Relaxed structures: amorphous SiO2/HfO2 with an oxide layer of 75% La and 25% Gd

Each slab has the added oxide between SiO2 below and HfO2 above. Learned potentials melted, quenched and relaxed it. DFT then relaxed only its middle, for up to 12 steps.

A slab (Gd2Hf24La6O108Si24), relaxed in r2SCAN:
164
Lattice="10.5 0 0 0 10.5 0 0 0 29" pbc="T T F"
O 7.371 4.934 5.099
O 4.651 5.591 5.071
O 1.428 1.684 5.346
O 9.384 2.866 5.341
O 2.756 3.813 5.307
O 6.246 7.569 5.286
O 9.777 0.232 5.611
Si 6.162 5.963 5.588
O 4.251 1.66 5.773
Si 10.389 1.69 5.915
Si 8.045 3.649 5.927
Si 3.29 5.213 5.89
O 2.093 6.323 5.902
O 6.211 10.37 5.912
Si 2.782 2.344 5.995
O 6.855 2.518 5.951
O 8.3 8.687 6.059
O 0.492 8.458 6.249
Si 6.706 8.83 6.232
Si 5.757 1.38 6.386
Si 9.676 9.382 6.494
Si 1.117 7.121 6.941
O 6.214 5.723 7.194
O 8.59 4.231 7.367
O 3.717 4.89 7.42
O 10.267 6.33 7.427
O 10.495 1.789 7.546
O 2.528 2.356 7.614
O 6.161 8.542 7.729
O 5.701 1.542 7.999
O 9.468 9.701 8.065
O 0.676 4.146 8.231
Si 9.78 4.975 8.193
Si 5.046 5.304 8.225
O 2.06 7.514 8.212
Si 1.121 2.605 8.388
O 4.603 6.801 8.983
O 5.546 4.042 9.084
Si 5.989 7.907 9.192
Si 5.489 2.409 9.355
Si 2.922 7.188 9.537
O 7.048 6.741 9.572
O 9.289 5.454 9.667
Si 9.627 9.638 9.698
O 1.305 2.08 9.883
O 4.023 2.118 9.926
O 9.11 8.163 10.181
O 0.668 9.69 10.208
O 8.821 0.4 10.326
O 3.062 8.607 10.296
O 5.759 8.95 10.312
O 6.587 1.893 10.388
Si 8.471 6.688 10.367
O 2.583 5.974 10.455
Si 2.698 1.972 10.791
Si 1.964 9.491 11.175
Si 7.74 1.175 11.319
O 2.66 0.468 11.406
O 2.449 3.1 11.87
O 8.284 6.346 11.936
O 8.332 2.459 12.143
O 7.155 0.082 12.345
O 5.074 4.557 12.407
La 3.093 5.252 12.638
O 1.883 8.852 12.62
La 5.323 9.05 12.577
La 0.211 2.655 12.738
O 10.41 0.591 13.448
O 0.578 4.81 13.428
Gd 6.538 3.517 13.526
Si 8.145 6.641 13.551
O 7.304 8.02 13.815
O 9.62 6.858 14.225
O 4.213 7.402 14.208
O 4.743 10.434 14.158
O 7.353 5.453 14.322
O 1.995 2.252 14.447
La 1.836 10.31 14.544
La 8.566 10.271 14.494
Si 0.31 5.801 14.671
O 7.19 1.726 14.836
O 1.718 6.65 14.755
O 4.704 2.836 14.876
Si 3.079 7.244 15.405
Si 3.187 2.545 15.495
Hf 5.571 0.942 15.623
O 10.47 5.054 16.049
La 6.061 7.36 15.956
O 10.461 9.874 16.001
O 6.776 9.793 16.107
O 3.486 1.067 16.185
O 2.827 8.653 16.156
O 3.837 6.206 16.381
O 2.803 3.643 16.593
O 5.505 0.835 17.844
Hf 3.727 4.777 17.944
O 5.438 8.618 17.9
O 8.653 8.704 17.941
Gd 3.565 9.967 17.924
Hf 10.321 9.991 17.941
O 8.712 0.752 17.954
O 8.695 3.503 17.993
O 5.444 3.551 17.962
Hf 10.346 4.809 18.023
O 5.654 6.033 17.986
O 8.653 6.019 17.997
O 1.596 0.515 18.053
O 1.771 5.633 18.139
Hf 7.051 9.901 18.305
Hf 7.096 4.606 18.537
O 0.342 8.333 19.092
O 0.308 3.14 19.162
O 3.363 3.124 19.27
O 3.379 8.275 19.382
Hf 1.803 1.848 19.533
Hf 5.25 2.097 19.458
Hf 8.834 2.055 19.475
Hf 5.284 7.338 19.514
Hf 8.804 7.358 19.48
Hf 1.825 7.038 19.552
O 7.032 8.445 19.807
O 3.631 0.691 19.944
O 7.043 0.674 19.948
O 7.042 3.156 19.901
O 3.698 5.835 19.901
O 10.433 5.914 19.939
O 10.439 0.688 19.987
O 7.104 5.94 20.05
O 1.808 1.831 21.617
O 5.303 1.83 21.611
O 8.812 1.833 21.61
O 1.809 7.08 21.614
O 5.306 7.081 21.614
O 8.81 7.084 21.611
O 1.807 4.558 21.807
O 5.304 4.559 21.803
O 8.806 4.561 21.804
O 1.809 9.807 21.805
O 5.305 9.809 21.809
O 8.809 9.813 21.805
Hf 0.06 0.429 22.098
Hf 3.556 0.427 22.103
Hf 7.057 0.426 22.096
Hf 0.056 5.678 22.097
Hf 3.555 5.679 22.099
Hf 7.055 5.678 22.097
Hf 1.806 3.094 23.199
Hf 5.305 3.092 23.192
Hf 8.806 3.092 23.192
Hf 1.807 8.343 23.197
Hf 5.306 8.342 23.198
Hf 8.808 8.345 23.194
O 0.057 1.803 23.569
O 3.558 1.804 23.572
O 7.058 1.803 23.562
O 0.054 4.244 23.623
O 3.556 4.245 23.625
O 7.053 4.242 23.619
O 0.057 7.055 23.565
O 3.556 7.053 23.569
O 7.058 7.053 23.566
O 0.057 9.496 23.623
O 3.555 9.494 23.629
O 7.057 9.494 23.622

A slab (Gd2Hf24La6O108Si24), relaxed in r2SCAN:
164
Lattice="10.5 0 0 0 10.5 0 0 0 30" pbc="T T F"
O 0.847 8.879 5.373
O 0.932 1.259 5.589
O 0.265 6.257 5.7
O 2.784 7.264 5.716
Si 1.23 7.497 6.144
Si 0.783 10.255 6.224
O 1.045 3.868 6.294
O 5.348 8.243 6.326
O 8.918 4.305 6.362
O 4.71 5.647 6.453
Si 10.377 4.962 6.607
Si 4.135 7.156 6.573
Si 1.398 2.364 6.718
O 9.794 10.191 6.821
O 8.168 1.87 6.944
O 2.973 2.084 7.02
O 4.761 0.127 7.11
O 6.418 3.913 7.141
O 2.071 10.156 7.243
Si 7.937 3.423 7.317
O 7.31 9.97 7.326
Si 5.804 9.42 7.394
Si 8.584 0.428 7.568
Si 3.33 0.616 7.649
Si 5.347 4.935 7.769
O 1.03 7.616 7.773
O 0.608 2.029 8.099
O 3.703 7.353 8.131
O 10.328 5.417 8.169
O 4.253 4.157 8.678
O 5.888 6.121 8.791
O 8.192 3.64 8.891
Si 0.256 6.779 8.938
O 5.713 8.797 8.898
O 9.165 0.664 9.09
Si 4.938 7.411 9.188
O 3.46 0.611 9.257
O 9.211 7.31 9.364
Si 0.036 1.514 9.521
Si 3.947 4.104 10.325
O 1.104 7.061 10.268
O 10.116 2.796 10.363
Si 8.784 3.667 10.385
O 1.247 0.906 10.473
Si 2.888 1.137 10.629
O 3.569 2.594 10.744
O 4.558 7.236 10.729
O 9.138 5.176 10.84
Si 8.627 6.722 10.768
O 2.637 4.823 10.961
O 5.248 4.725 11.106
O 7.083 6.771 11.2
O 7.893 3.163 11.616
Si 5.542 6.258 11.626
Si 0.706 7.413 11.816
O 3.58 0.356 11.856
O 9.55 7.397 11.933
O 6.062 1.606 12.279
Si 2.011 4.572 12.482
O 1.227 6.096 12.624
O 1.224 8.713 12.562
O 0.804 3.56 12.701
Si 7.542 2.083 12.795
Si 4.788 0.829 12.873
O 8.628 0.939 12.973
O 5.313 6.545 13.158
La 0.126 0.006 13.723
O 3.059 4.613 13.706
La 9.554 4.877 13.723
O 5.302 10.009 13.673
O 4.067 1.65 14.081
O 7.494 3.053 14.16
La 6.571 7.946 14.446
O 8.289 6.566 14.586
La 2.402 6.867 14.719
O 2.139 10.164 15.114
O 0.39 5.831 15.233
Hf 4.045 10.41 15.319
O 10.083 9.205 15.438
O 4.299 8.426 15.543
La 4.116 3.468 15.739
Si 7.866 2.86 15.81
O 9.51 3.297 15.768
O 4.092 5.779 16.052
O 7.578 1.367 16.245
O 0.379 1.19 16.296
La 9.517 7.096 16.548
O 1.753 3.473 16.564
O 4.567 1.101 16.706
Si 0.294 2.73 16.689
O 7.082 3.994 16.663
O 1.607 7.867 16.749
O 6.599 7.779 16.816
Hf 1.002 9.835 16.812
Hf 4.619 7.309 17.187
Gd 6.419 0.946 18.115
O 10.431 3.019 18.256
O 10.337 9.067 18.313
O 5.189 3.106 18.391
O 2.411 9.706 18.408
O 8.113 6.259 18.5
O 3.068 6.482 18.48
O 5.082 9.131 18.496
Gd 1.646 4.561 18.636
O 5.589 6.158 18.605
O 0.305 6.289 18.587
Hf 6.873 4.385 18.802
O 7.782 2.491 19.044
Hf 1.644 7.909 18.952
Hf 6.904 7.97 19.023
O 7.783 9.827 18.971
O 3.008 1.229 19.979
Hf 3.918 9.918 20.016
Hf 9.475 2.808 20.071
Hf 9.447 6.17 20.12
Hf 9.461 9.578 20.07
Hf 4.292 2.688 20.151
O 3.172 4.411 20.151
Hf 4.271 6.2 20.183
O 8.311 4.524 20.283
O 5.5 0.91 20.418
O 10.218 0.937 20.428
O 8.364 7.869 20.439
O 3.097 8.053 20.392
O 0.319 4.418 20.521
O 5.678 4.486 20.573
O 5.691 7.758 20.617
O 0.373 7.998 20.586
O 4.428 2.711 22.2
O 9.675 2.71 22.197
O 4.423 6.203 22.202
O 9.672 6.203 22.204
O 4.426 9.702 22.204
O 9.675 9.7 22.202
O 1.701 2.706 22.397
O 6.952 2.705 22.392
O 1.698 6.205 22.406
O 6.949 6.204 22.399
O 1.7 9.702 22.4
O 6.95 9.703 22.397
Hf 0.589 0.955 22.684
Hf 5.838 0.955 22.686
Hf 0.585 4.454 22.689
Hf 5.835 4.454 22.685
Hf 0.586 7.954 22.692
Hf 5.835 7.952 22.686
Hf 3.173 2.705 23.784
Hf 8.423 2.705 23.781
Hf 3.172 6.203 23.789
Hf 8.421 6.203 23.787
Hf 3.171 9.703 23.788
Hf 8.421 9.703 23.785
O 2.026 0.955 24.21
O 4.466 0.956 24.156
O 7.275 0.956 24.21
O 9.714 0.957 24.151
O 2.023 4.453 24.216
O 4.464 4.454 24.159
O 7.273 4.453 24.21
O 9.714 4.453 24.161
O 2.023 7.956 24.22
O 4.463 7.953 24.157
O 7.273 7.955 24.213
O 9.713 7.954 24.162
